Relaxed structures: Co2AuS4

In Co2AuS4, one Co atom in 8 was replaced by Mg, Mn or Cu. All runs used one cell of 28 atoms, in which the atoms and the lattice relaxed.

Co2AuS4 (I41/amd), relaxed in PBEsol:
{"group": "I4_1/amd", "origin": 2, "cell": {"a": 6.759, "c": 9.561}, "sites": [["Au", "4b", 0, 0.25, 0.375], ["Co", "8c", 0, 0, 0], ["S", "16h", 0, 0.0365, 0.7684]]}

Mg substituting for Co in Co2AuS4 (I41/amd), 1 in 8, relaxed in PBEsol:
{"group": "P2/m", "cell": {"a": 6.904, "b": 6.765, "c": 9.656, "beta": 91.9}, "sites": [["Au", "2m", 0.242, 0, 0.1272], ["Au", "2n", 0.2658, 0.5, 0.3684], ["Co", "1b", 0, 0.5, 0], ["Co", "1c", 0, 0, 0.5], ["Co", "1e", 0.5, 0.5, 0], ["Co", "4o", 0.243, 0.2516, 0.7551], ["Mg", "1g", 0.5, 0, 0.5], ["S", "2m", 0.0345, 0, 0.7335], ["S", "2m", 0.4499, 0, 0.7572], ["S", "2n", 0.0308, 0.5, 0.773], ["S", "2n", 0.4587, 0.5, 0.7712], ["S", "4o", 0.2276, 0.231, 0.5256], ["S", "4o", 0.2475, 0.2903, 0.985]]}

Mn substituting for Co in Co2AuS4 (I41/amd), 1 in 8, spin-polarized, relaxed in PBEsol:
{"group": "P2/m", "cell": {"a": 6.773, "b": 6.795, "c": 9.591, "beta": 90.23}, "sites": [["Au", "2m", 0.2444, 0, 0.3779], ["Au", "2n", 0.2465, 0.5, 0.129], ["Co", "1a", 0, 0, 0], ["Co", "1f", 0, 0.5, 0.5], ["Co", "1h", 0.5, 0.5, 0.5], ["Co", "4o", 0.2527, 0.2503, 0.749], ["Mn", "1d", 0.5, 0, 0], ["S", "2m", 0.0394, 0, 0.7678], ["S", "2m", 0.4656, 0, 0.7614], ["S", "2n", 0.0399, 0.5, 0.7299], ["S", "2n", 0.4651, 0.5, 0.7308], ["S", "4o", 0.2441, 0.219, 0.9812], ["S", "4o", 0.2498, 0.2878, 0.5181]]}

Cu substituting for Co in Co2AuS4 (I41/amd), 1 in 8, relaxed in PBEsol:
{"group": "P2/m", "cell": {"a": 6.86, "b": 6.736, "c": 9.586, "beta": 91.36}, "sites": [["Au", "2m", 0.2483, 0, 0.1302], ["Au", "2n", 0.2621, 0.5, 0.3724], ["Co", "1b", 0, 0.5, 0], ["Co", "1c", 0, 0, 0.5], ["Co", "1e", 0.5, 0.5, 0], ["Co", "4o", 0.2455, 0.2497, 0.7527], ["Cu", "1g", 0.5, 0, 0.5], ["S", "2m", 0.0345, 0, 0.734], ["S", "2m", 0.4538, 0, 0.7439], ["S", "2n", 0.0333, 0.5, 0.7701], ["S", "2n", 0.4591, 0.5, 0.7702], ["S", "4o", 0.2397, 0.2195, 0.5222], ["S", "4o", 0.2491, 0.2886, 0.9841]]}
